Relaxed structures: Fm-3m K2Se(110) on Pnnm FeP2(010)

2 cells of K2Se(110) on 6 of FeP2(010), with [1-10] along [001]; the film is strained by +0.4% and −3.4% in the plane and +1.3% along its normal. The learned potential PET-MAD placed the film on the substrate, for up to three pairs of terminations. DFT then relaxed up to 6 Å on each side of the interface, with the rest of the substrate held and the rest of the film rigid, and the same atoms of each slab alone.

The interface (48 Fe, 28 K, 96 P and 14 Se atoms), relaxed in r2SCAN+rVV10:
186
Lattice="5.4215 0 0 0 14.7548 0 0 0 53.76" pbc="T T F"
P 0.001 4.105 7.032
P 2.712 4.105 7.032
P 0.001 9.023 7.032
P 2.712 9.023 7.032
P 0.001 13.942 7.032
P 2.712 13.942 7.032
Fe 1.354 2.541 7.867
Fe 4.065 2.541 7.867
Fe 1.354 7.459 7.867
Fe 4.065 7.459 7.867
Fe 1.354 12.377 7.867
Fe 4.065 12.377 7.867
P 0.001 0.899 8.479
P 2.711 0.899 8.479
P 0.001 5.817 8.479
P 2.711 5.817 8.479
P 0.001 10.736 8.479
P 2.711 10.736 8.479
P 1.355 3.309 9.85
P 4.066 3.309 9.85
P 1.355 8.227 9.85
P 4.066 8.227 9.85
P 1.355 13.146 9.85
P 4.066 13.146 9.85
Fe 0.001 0.005 10.565
Fe 2.711 0.005 10.565
Fe 0.001 4.923 10.565
Fe 2.711 4.923 10.565
Fe 0.001 9.842 10.565
Fe 2.711 9.842 10.565
P 1.356 1.607 11.294
P 4.067 1.607 11.294
P 1.356 6.525 11.294
P 4.067 6.525 11.294
P 1.356 11.443 11.294
P 4.067 11.443 11.294
P 0 4.078 12.621
P 2.711 4.078 12.621
P 0 8.996 12.621
P 2.711 8.996 12.621
P 0 13.915 12.621
P 2.711 13.915 12.621
Fe 1.355 2.459 13.355
Fe 4.066 2.459 13.355
Fe 1.355 7.377 13.355
Fe 4.066 7.377 13.355
Fe 1.355 12.296 13.355
Fe 4.066 12.296 13.355
P 0 0.84 14.09
P 2.711 0.84 14.09
P 0 5.758 14.09
P 2.711 5.758 14.09
P 0 10.677 14.09
P 2.711 10.677 14.09
P 1.355 3.299 15.431
P 4.066 3.299 15.431
P 1.355 8.217 15.431
P 4.066 8.217 15.431
P 1.355 13.136 15.431
P 4.066 13.136 15.431
Fe 0 0 16.166
Fe 2.711 0 16.166
Fe 0 4.918 16.166
Fe 2.711 4.918 16.166
Fe 0 9.836 16.166
Fe 2.711 9.836 16.166
P 1.355 1.619 16.9
P 4.066 1.619 16.9
P 1.355 6.537 16.9
P 4.066 6.537 16.9
P 1.355 11.456 16.9
P 4.066 11.456 16.9
P 0 4.078 18.242
P 2.711 4.078 18.242
P 0 8.996 18.242
P 2.711 8.996 18.242
P 0 13.915 18.242
P 2.711 13.915 18.242
Fe 1.355 2.459 18.976
Fe 4.066 2.459 18.976
Fe 1.355 7.377 18.976
Fe 4.066 7.377 18.976
Fe 1.355 12.296 18.976
Fe 4.066 12.296 18.976
P 0 0.84 19.711
P 2.711 0.84 19.711
P 0 5.758 19.711
P 2.711 5.758 19.711
P 0 10.677 19.711
P 2.711 10.677 19.711
P 1.355 3.299 21.052
P 4.066 3.299 21.052
P 1.355 8.217 21.052
P 4.066 8.217 21.052
P 1.355 13.136 21.052
P 4.066 13.136 21.052
Fe 0 0 21.787
Fe 2.711 0 21.787
Fe 0 4.918 21.787
Fe 2.711 4.918 21.787
Fe 0 9.836 21.787
Fe 2.711 9.836 21.787
P 1.355 1.619 22.521
P 4.066 1.619 22.521
P 1.355 6.537 22.521
P 4.066 6.537 22.521
P 1.355 11.456 22.521
P 4.066 11.456 22.521
P 2.712 4.052 23.848
P 5.421 4.052 23.848
P 2.712 8.984 23.851
P 5.418 8.987 23.857
P 2.71 13.906 23.86
P 5.417 13.912 23.87
Fe 1.353 2.444 24.591
Fe 4.069 2.445 24.597
Fe 1.353 7.378 24.589
Fe 4.066 7.358 24.623
Fe 1.351 12.302 24.602
Fe 4.063 12.299 24.605
P 2.71 0.838 25.322
P 0.009 5.754 25.296
P 2.704 5.756 25.293
P 2.707 10.686 25.299
P 5.417 10.691 25.308
P 5.417 0.835 25.35
P 1.36 3.28 26.654
P 4.067 3.275 26.674
P 1.348 8.235 26.679
P 4.07 8.254 26.71
P 1.354 13.163 26.713
P 4.048 13.151 26.731
Fe 2.707 0.089 27.325
Fe 0.016 4.949 27.279
Fe 2.712 4.953 27.275
Fe 2.707 9.879 27.262
Fe 5.41 9.904 27.286
Fe 5.407 0.05 27.381
P 4.089 6.444 28.091
P 1.368 6.489 28.143
P 1.323 1.67 28.199
P 4.067 1.676 28.238
P 1.352 11.428 28.158
P 4.034 11.408 28.202
Se 4.17 6.899 30.346
K 1.555 8.88 30.313
K 1.788 4.379 30.366
Se 5.194 14.186 30.701
K 2.474 12.476 30.806
K 2.482 1.052 30.955
K 4.77 5.02 33.235
K 4.719 8.649 33.246
K 4.92 1.325 33.34
Se 2.125 3.209 33.348
Se 2.071 10.399 33.301
K 4.886 12.298 33.306
K 2.098 1.278 36.016
K 2.098 4.966 36.016
Se 4.809 6.811 36.016
K 2.098 8.655 36.016
K 2.098 12.344 36.016
Se 4.809 14.188 36.016
K 4.809 1.278 38.751
Se 2.098 3.122 38.751
K 4.809 4.966 38.751
K 4.809 8.655 38.751
Se 2.098 10.499 38.751
K 4.809 12.344 38.751
K 2.098 1.278 41.485
K 2.098 4.966 41.485
Se 4.809 6.811 41.485
K 2.098 8.655 41.485
K 2.098 12.344 41.485
Se 4.809 14.188 41.485
K 4.806 1.285 44.172
K 4.806 4.964 44.17
K 4.806 8.662 44.172
K 4.806 12.342 44.17
Se 2.092 3.125 44.269
Se 2.092 10.502 44.269
Se 4.802 6.813 46.795
Se 4.802 14.19 46.795
K 2.093 1.175 46.908
K 2.094 5.082 46.906
K 2.093 8.552 46.908
K 2.094 12.459 46.906

The strained slab of Fm-3m K2Se(110) alone (28 K and 14 Se atoms), relaxed in r2SCAN+rVV10:
42
Lattice="5.4215 0 0 0 14.7548 0 0 0 30.24" pbc="T T F"
K 2.088 1.199 6.964
K 2.089 5.107 6.963
K 2.088 8.577 6.964
K 2.089 12.484 6.963
Se 4.798 6.839 7.075
Se 4.798 14.216 7.075
Se 2.088 3.152 9.601
Se 2.088 10.529 9.601
K 4.801 1.312 9.697
K 4.801 4.991 9.7
K 4.801 8.689 9.697
K 4.801 12.368 9.7
K 2.092 1.306 12.385
K 2.092 4.994 12.385
Se 4.803 6.838 12.385
K 2.092 8.683 12.385
K 2.092 12.371 12.385
Se 4.803 14.216 12.385
K 4.803 1.306 15.119
Se 2.092 3.15 15.119
K 4.803 4.994 15.119
K 4.803 8.683 15.119
Se 2.092 10.527 15.119
K 4.803 12.371 15.119
K 2.092 1.306 17.854
K 2.092 4.994 17.854
Se 4.803 6.838 17.854
K 2.092 8.683 17.854
K 2.092 12.371 17.854
Se 4.803 14.216 17.854
K 4.8 1.312 20.541
K 4.8 4.992 20.538
K 4.8 8.69 20.541
K 4.8 12.37 20.538
Se 2.086 3.153 20.638
Se 2.086 10.53 20.638
Se 4.796 6.84 23.164
Se 4.796 14.218 23.164
K 2.087 1.202 23.277
K 2.088 5.109 23.275
K 2.087 8.58 23.277
K 2.088 12.487 23.275
